Relaxed crystal structures

LaCu11Ga (C2/m), relaxed in r2SCAN:
{"group": "C2/m", "cell": {"a": 4.82, "b": 11.906, "c": 6.569, "beta": 110.43}, "sites": [["La", "2a", 0, 0, 0], ["Cu", "2c", 0, 0, 0.5], ["Cu", "4e", 0.25, 0.25, 0], ["Cu", "8j", 0.1122, 0.3827, 0.2317], ["Cu", "8j", 0.1629, 0.1809, 0.3544], ["Ga", "2d", 0, 0.5, 0.5]]}

Cu12Ga (R-3), relaxed in r2SCAN:
{"group": "R-3", "cell": {"a": 9.166, "c": 6.236}, "sites": [["Ga", "3a", 0, 0, 0], ["Cu", "18f", 0.0766, 0.3088, 0.0005], ["Cu", "18f", 0.153, 0.6152, 0.0018]]}

Cu (P63/mmc), no spin, relaxed in r2SCAN:
{"group": "P6_3/mmc", "cell": {"a": 2.525, "c": 4.136}, "sites": [["Cu", "2c", "1/3", "2/3", 0.25]]}

Cu3Ga (I4/mmm), relaxed in r2SCAN:
{"group": "I4/mmm", "cell": {"a": 3.654, "c": 7.26}, "sites": [["Ga", "2a", 0, 0, 0], ["Cu", "2b", 0, 0, 0.5], ["Cu", "4d", 0, 0.5, 0.25]]}

Cu9Ga4 (P-43m), relaxed in r2SCAN:
{"group": "P-43m", "cell": {"a": 8.652}, "sites": [["Ga", "4e", 0.1221, 0.1221, 0.1221], ["Cu", "4e", 0.8297, 0.8297, 0.8297], ["Cu", "6f", 0.3553, 0, 0], ["Cu", "12i", 0.3168, 0.3168, 0.03], ["Cu", "4e", 0.6046, 0.6046, 0.6046], ["Cu", "4e", 0.3264, 0.3264, 0.3264], ["Cu", "6g", 0.8554, 0.5, 0.5], ["Ga", "12i", 0.8093, 0.8093, 0.5339]]}

Cu3Ga (Fm-3m), relaxed in r2SCAN:
{"group": "Fm-3m", "cell": {"a": 5.79}, "sites": [["Ga", "4a", 0, 0, 0], ["Cu", "4b", 0.5, 0.5, 0.5], ["Cu", "8c", 0.25, 0.25, 0.25]]}
